Relaxed surfaces of MnPt5Ge (P4/mmm)

Miller indices refer to the conventional cell with roughly a = 3.9 Å, c = 7.2 Å. A slab's termination, or an adsorbate's site, needn't be the most stable one. Unless it was free, the lattice is the bulk crystal's, which may come from another functional.

A (001) slab (4 Ge, 4 Mn and 20 Pt atoms, net moment 18.4 μB), relaxed in r2SCAN:
28
Lattice="5.5458 0 0 0 5.5458 0 0 0 28.5815" pbc="T T F"
Ge 2.773 0 7.386
Pt 1.34 1.433 8.761
Pt 4.206 1.433 8.761
Pt 1.34 4.113 8.761
Pt 4.206 4.113 8.761
Mn 0 0 10.712
Pt 2.773 0 10.69
Pt 0 2.773 10.744
Mn 2.773 2.773 10.712
Pt 1.393 1.38 12.702
Pt 4.153 1.38 12.702
Pt 1.393 4.166 12.702
Pt 4.153 4.166 12.702
Ge 2.773 0 14.307
Ge 0 2.773 14.275
Pt 1.38 1.393 15.88
Pt 4.166 1.393 15.88
Pt 1.38 4.153 15.88
Pt 4.166 4.153 15.88
Pt 2.773 0 17.838
Mn 0 0 17.87
Pt 0 2.773 17.892
Mn 2.773 2.773 17.87
Pt 1.433 1.34 19.82
Pt 4.113 1.34 19.82
Pt 1.433 4.206 19.82
Pt 4.113 4.206 19.82
Ge 0 2.773 21.196

A (001) slab (2 Ge, 2 Mn and 10 Pt atoms, net moment 9.5 μB), relaxed in r2SCAN with the first 7 atoms held:
14
Lattice="3.9215 0 0 0 3.9215 0 0 0 26.9911" pbc="T T F"
Mn 0 0 10.715
Pt 1.961 1.961 10.715
Pt 1.961 0 12.7
Pt 0 1.961 12.7
Ge 1.961 1.961 14.291
Pt 1.961 0 15.881
Pt 0 1.961 15.881
Ge 1.961 1.961 7.196
Pt 1.961 0 8.722
Pt 0 1.961 8.722
Mn 0 0 17.865
Pt 1.961 1.961 17.86
Pt 1.961 0 19.746
Pt 0 1.961 19.746

A (112) slab (5 Ge, 5 Mn and 25 Pt atoms, net moment 22.8 μB), relaxed in r2SCAN:
35
Lattice="5.5458 0 0 0 9.0493 0 0 0 23.2864" pbc="T T F"
Ge 0 1.102 7.226
Pt 1.424 3.285 7.209
Pt 4.122 3.285 7.209
Pt 2.773 5.631 7.27
Mn 0 5.663 7.313
Pt 1.371 8.025 7.414
Pt 4.175 8.025 7.414
Pt 1.383 1.511 9.312
Pt 4.163 1.511 9.312
Ge 2.773 8.474 9.413
Pt 0 3.929 9.484
Mn 2.773 3.946 9.469
Pt 1.395 6.348 9.631
Pt 4.151 6.348 9.631
Pt 1.388 8.894 11.495
Pt 4.158 8.894 11.495
Mn 0 2.252 11.643
Pt 2.773 2.252 11.643
Ge 0 6.776 11.643
Pt 1.388 4.659 11.792
Pt 4.158 4.659 11.792
Pt 1.395 7.205 13.655
Pt 4.151 7.205 13.655
Pt 0 0.575 13.803
Mn 2.773 0.557 13.817
Ge 2.773 5.079 13.874
Pt 1.383 2.993 13.974
Pt 4.163 2.993 13.974
Pt 1.371 5.528 15.872
Pt 4.175 5.528 15.872
Mn 0 7.89 15.973
Pt 2.773 7.922 16.016
Pt 1.424 1.218 16.077
Pt 4.122 1.218 16.077
Ge 0 3.401 16.061

A (113) slab (12 Ge, 12 Mn and 60 Pt atoms, net moment 55.9 μB), relaxed in r2SCAN:
84
Lattice="11.0916 0 0 2.7729 10.9697 0 0 0 25.1253" pbc="T T F"
Ge 11.099 0.566 7.186
Pt 1.511 2.477 7.579
Pt 4.181 2.495 7.635
Pt 6.908 2.487 7.625
Pt 9.587 2.469 7.569
Pt 8.3 4.738 8.079
Mn 11.096 4.71 8.119
Pt 2.793 4.757 8.072
Mn 5.544 4.764 8.164
Pt 4.182 7.034 8.712
Pt 6.919 7.012 8.681
Pt 9.72 6.97 8.655
Pt 12.462 6.991 8.686
Ge 5.606 9.099 8.885
Ge 11.032 9.078 8.855
Pt 1.412 0.168 9.182
Pt 4.194 0.235 9.25
Pt 6.9 0.227 9.232
Pt 9.682 0.155 9.164
Pt 5.551 2.529 9.935
Mn 8.312 2.55 9.91
Pt 11.087 2.495 9.881
Mn 2.781 2.552 9.918
Pt 1.394 4.864 10.506
Pt 4.148 4.89 10.542
Pt 6.947 4.892 10.545
Pt 9.697 4.866 10.509
Ge 2.769 7.006 10.731
Ge 8.324 7.011 10.714
Pt 4.16 9.093 11.014
Pt 6.944 9.102 11.043
Pt 9.703 9.092 11.009
Pt 12.468 9.081 10.983
Pt 8.324 0.431 11.642
Pt 2.767 0.43 11.671
Mn 5.548 0.436 11.692
Mn 11.089 0.427 11.653
Pt 1.384 2.766 12.284
Pt 4.16 2.766 12.302
Pt 6.933 2.766 12.307
Pt 9.705 2.767 12.288
Ge 11.092 4.891 12.546
Ge 5.545 4.888 12.579
Pt 4.162 7.013 12.841
Pt 6.933 7.011 12.837
Pt 9.704 7.013 12.818
Pt 12.477 7.012 12.823
Mn 11.09 9.343 13.433
Pt 2.779 9.349 13.455
Pt 8.313 9.347 13.483
Mn 5.548 9.351 13.472
Pt 1.386 0.686 14.111
Pt 4.17 0.697 14.142
Pt 6.934 0.686 14.116
Pt 9.693 0.676 14.083
Ge 2.777 2.773 14.394
Ge 8.314 2.767 14.412
Pt 1.398 4.888 14.584
Pt 4.151 4.914 14.619
Pt 6.94 4.912 14.617
Pt 9.691 4.886 14.58
Mn 2.765 7.227 15.207
Mn 8.326 7.229 15.215
Pt 11.087 7.249 15.19
Pt 5.551 7.283 15.244
Pt 12.444 9.543 15.876
Pt 4.134 9.611 15.944
Pt 9.738 9.552 15.893
Pt 6.955 9.624 15.961
Ge 11.031 0.68 16.24
Ge 5.606 0.7 16.27
Pt 1.364 2.745 16.413
Pt 4.175 2.787 16.44
Pt 9.718 2.766 16.444
Pt 6.918 2.808 16.47
Pt 8.337 5.041 17.046
Mn 11.093 5.015 16.961
Mn 5.541 5.069 17.006
Pt 2.753 5.022 17.054
Pt 4.035 7.302 17.547
Pt 9.729 7.292 17.5
Pt 12.456 7.283 17.491
Pt 7.051 7.309 17.556
Ge 5.538 9.213 17.939

A (111) slab (8 Ge, 8 Mn and 40 Pt atoms, net moment 36 μB), relaxed in r2SCAN:
56
Lattice="5.5458 0 0 0 15.3391 0 0 0 24.6213" pbc="T T F"
Ge 0 2.066 7.569
Pt 1.396 0.097 7.801
Pt 4.15 0.097 7.801
Pt 1.442 8.093 8.123
Pt 4.104 8.093 8.123
Mn 0 13.174 8.419
Pt 0 5.787 8.457
Mn 2.773 5.799 8.523
Pt 2.773 13.16 8.456
Pt 1.39 3.494 8.961
Pt 4.156 3.494 8.961
Pt 1.445 10.877 8.982
Pt 4.1 10.877 8.982
Ge 2.773 1.374 9.514
Ge 0 9.035 9.869
Pt 1.403 14.678 10.406
Pt 4.143 14.678 10.406
Pt 1.378 7.017 10.608
Pt 4.168 7.017 10.608
Pt 0 12.292 10.927
Mn 0 4.687 11.033
Mn 2.773 12.286 10.97
Pt 2.773 4.676 11.083
Pt 1.397 2.28 11.472
Pt 4.149 2.28 11.472
Pt 1.39 10.012 11.697
Pt 4.156 10.012 11.697
Ge 0 0.314 12.207
Ge 2.773 8.007 12.414
Pt 1.383 13.649 12.924
Pt 4.163 13.649 12.924
Pt 1.376 6.042 13.149
Pt 4.17 6.042 13.149
Pt 0 3.646 13.538
Mn 2.773 3.635 13.589
Mn 0 11.374 13.652
Pt 2.773 11.369 13.694
Pt 1.395 1.305 14.013
Pt 4.151 1.305 14.013
Pt 1.37 8.983 14.215
Pt 4.176 8.983 14.215
Ge 2.773 14.626 14.752
Ge 0 6.948 15.107
Pt 1.327 12.784 15.64
Pt 4.218 12.784 15.64
Pt 1.383 4.828 15.66
Pt 4.163 4.828 15.66
Mn 0 2.522 16.099
Pt 2.773 2.534 16.164
Pt 0 10.5 16.165
Mn 2.773 10.487 16.203
Pt 1.331 0.229 16.499
Pt 4.215 0.229 16.499
Pt 1.377 8.225 16.82
Pt 4.169 8.225 16.82
Ge 2.773 6.255 17.052
